Relaxed crystal structures

BaAuGaSe3 (P4/nmm), relaxed in r2SCAN:
{"group": "P4/nmm", "origin": 2, "cell": {"a": 5.008, "c": 13.425}, "sites": [["Ba", "2c", 0.25, 0.25, 0.3519], ["Au", "2a", 0.75, 0.25, 0], ["Ga", "2c", 0.25, 0.25, 0.7752], ["Se", "2c", 0.25, 0.25, 0.5972], ["Se", "4f", 0.75, 0.25, 0.1794]]}

BaAuGaSe3 (P4/mcc), relaxed in r2SCAN:
{"group": "P4/mcc", "cell": {"a": 8.163, "c": 19.76}, "sites": [["Ba", "2a", 0, 0, 0.25], ["Ba", "2b", 0, 0, 0], ["Ba", "4h", 0.5, 0.5, 0.1076], ["Au", "8l", 0.1785, 0.5, 0.25], ["Ga", "8i", 0, 0.5, 0.0844], ["Se", "8m", 0.1737, 0.6383, 0], ["Se", "16n", 0.1613, 0.3138, 0.1522]]}

BaAuGaSe3 (Pccn), relaxed in r2SCAN:
{"group": "Pccn", "cell": {"a": 8.22, "b": 8.127, "c": 20.034}, "sites": [["Ba", "4d", 0.25, 0.75, 0.9686], ["Ba", "4d", 0.25, 0.75, 0.1838], ["Au", "8e", 0.4231, 0.2495, 0.1703], ["Ga", "4c", 0.25, 0.25, 0.0018], ["Ga", "4c", 0.25, 0.25, 0.837], ["Se", "8e", 0.4213, 0.3965, 0.9196], ["Se", "8e", 0.4073, 0.0681, 0.0721], ["Se", "8e", 0.4146, 0.0711, 0.7683]]}

BaAuGaSe3 (P4cc), relaxed in r2SCAN:
{"group": "P4cc", "cell": {"a": 8.118, "c": 19.958}, "sites": [["Ba", "2a", 0, 0, 0], ["Ba", "2a", 0, 0, 0.2101], ["Ba", "2b", 0.5, 0.5, 0.0585], ["Ba", "2b", 0.5, 0.5, 0.3441], ["Au", "8d", 0.0072, 0.3206, 0.3573], ["Ga", "4c", 0, 0.5, 0.0247], ["Ga", "4c", 0, 0.5, 0.1915], ["Se", "8d", 0.1453, 0.3303, 0.108], ["Se", "8d", 0.1794, 0.3338, 0.7606], ["Se", "8d", 0.1884, 0.3404, 0.456]]}

BaAuGaSe3 (C2221), relaxed in r2SCAN:
{"group": "C222_1", "cell": {"a": 9.908, "b": 12.276, "c": 5.591}, "sites": [["Ba", "4b", 0, 0.2124, 0.25], ["Au", "4a", 0.1923, 0, 0], ["Ga", "4a", 0.6432, 0, 0], ["Se", "4b", 0, 0.6124, 0.25], ["Se", "8c", 0.2151, 0.1363, 0.6879]]}

BaAuGaSe3 (P4/n), relaxed in r2SCAN:
{"group": "P4/n", "origin": 2, "cell": {"a": 8.123, "c": 19.969}, "sites": [["Ba", "2c", 0.25, 0.25, 0.3196], ["Ba", "2c", 0.25, 0.25, 0.5321], ["Ba", "2c", 0.25, 0.25, 0.8117], ["Ba", "2c", 0.25, 0.25, 0.0252], ["Au", "8g", 0.4277, 0.7499, 0.3275], ["Ga", "2a", 0.25, 0.75, 0], ["Ga", "2b", 0.25, 0.75, 0.5], ["Ga", "4f", 0.25, 0.75, 0.1636], ["Se", "8g", 0.4234, 0.896, 0.0789], ["Se", "8g", 0.4135, 0.5657, 0.2298], ["Se", "8g", 0.4091, 0.9318, 0.4255]]}

BaAuGaSe3 (C2/m), relaxed in r2SCAN:
{"group": "C2/m", "cell": {"a": 12.295, "b": 10.06, "c": 5.517, "beta": 89.48}, "sites": [["Ba", "4i", 0.2669, 0, 0.7345], ["Au", "4h", 0, 0.3349, 0.5], ["Ga", "4g", 0, 0.1632, 0], ["Se", "4i", 0.1002, 0, 0.2336], ["Se", "8j", 0.1381, 0.299, 0.8052]]}

SrAuGaSe3 (P4cc), relaxed in r2SCAN:
{"group": "P4cc", "cell": {"a": 7.817, "c": 20.059}, "sites": [["Sr", "2a", 0, 0, 0], ["Sr", "2a", 0, 0, 0.2047], ["Sr", "2b", 0.5, 0.5, 0.0496], ["Sr", "2b", 0.5, 0.5, 0.3369], ["Au", "8d", 0.0063, 0.3127, 0.3532], ["Ga", "4c", 0, 0.5, 0.0207], ["Ga", "4c", 0, 0.5, 0.1869], ["Se", "8d", 0.1536, 0.3267, 0.1035], ["Se", "8d", 0.1844, 0.3264, 0.7559], ["Se", "8d", 0.192, 0.3312, 0.4524]]}

SrAuGaSe3 (C2/m), relaxed in r2SCAN:
{"group": "C2/m", "cell": {"a": 12.402, "b": 9.887, "c": 5.161, "beta": 88.77}, "sites": [["Sr", "4i", 0.2636, 0, 0.7404], ["Au", "4h", 0, 0.3471, 0.5], ["Ga", "4g", 0, 0.1669, 0], ["Se", "4i", 0.1025, 0, 0.2392], ["Se", "8j", 0.1436, 0.3004, 0.8022]]}

BaAuGaSe3 (Fdd2), relaxed in r2SCAN:
{"group": "Fdd2", "cell": {"a": 10.067, "b": 31.307, "c": 8.729}, "sites": [["Ba", "16b", 0.0225, 0.184, 0], ["Au", "8a", 0, 0, 0.0505], ["Au", "8a", 0, 0, 0.3936], ["Ga", "16b", 0.0468, 0.1598, 0.4779], ["Se", "16b", 0.0257, 0.2205, 0.6457], ["Se", "16b", 0.0221, 0.4214, 0.5505], ["Se", "16b", 0.0838, 0.0908, 0.5932]]}

BaAuGaSe3 (P4cc), relaxed in r2SCAN+rVV10:
{"group": "P4cc", "cell": {"a": 8.023, "c": 19.848}, "sites": [["Ba", "2a", 0, 0, 0], ["Ba", "2a", 0, 0, 0.2085], ["Ba", "2b", 0.5, 0.5, 0.0578], ["Ba", "2b", 0.5, 0.5, 0.3447], ["Au", "8d", 0.0058, 0.3183, 0.3557], ["Ga", "4c", 0, 0.5, 0.0231], ["Ga", "4c", 0, 0.5, 0.1904], ["Se", "8d", 0.1459, 0.3275, 0.1066], ["Se", "8d", 0.1837, 0.3338, 0.759], ["Se", "8d", 0.191, 0.3394, 0.4542]]}

BaAuGaSe3 (Fdd2), relaxed in r2SCAN+rVV10:
{"group": "Fdd2", "cell": {"a": 9.978, "b": 31.148, "c": 8.626}, "sites": [["Ba", "16b", 0.0215, 0.1839, 0], ["Au", "8a", 0, 0, 0.0497], ["Au", "8a", 0, 0, 0.3945], ["Ga", "16b", 0.0447, 0.1597, 0.4771], ["Se", "16b", 0.0233, 0.2208, 0.6454], ["Se", "16b", 0.0216, 0.421, 0.5499], ["Se", "16b", 0.0804, 0.0901, 0.5914]]}
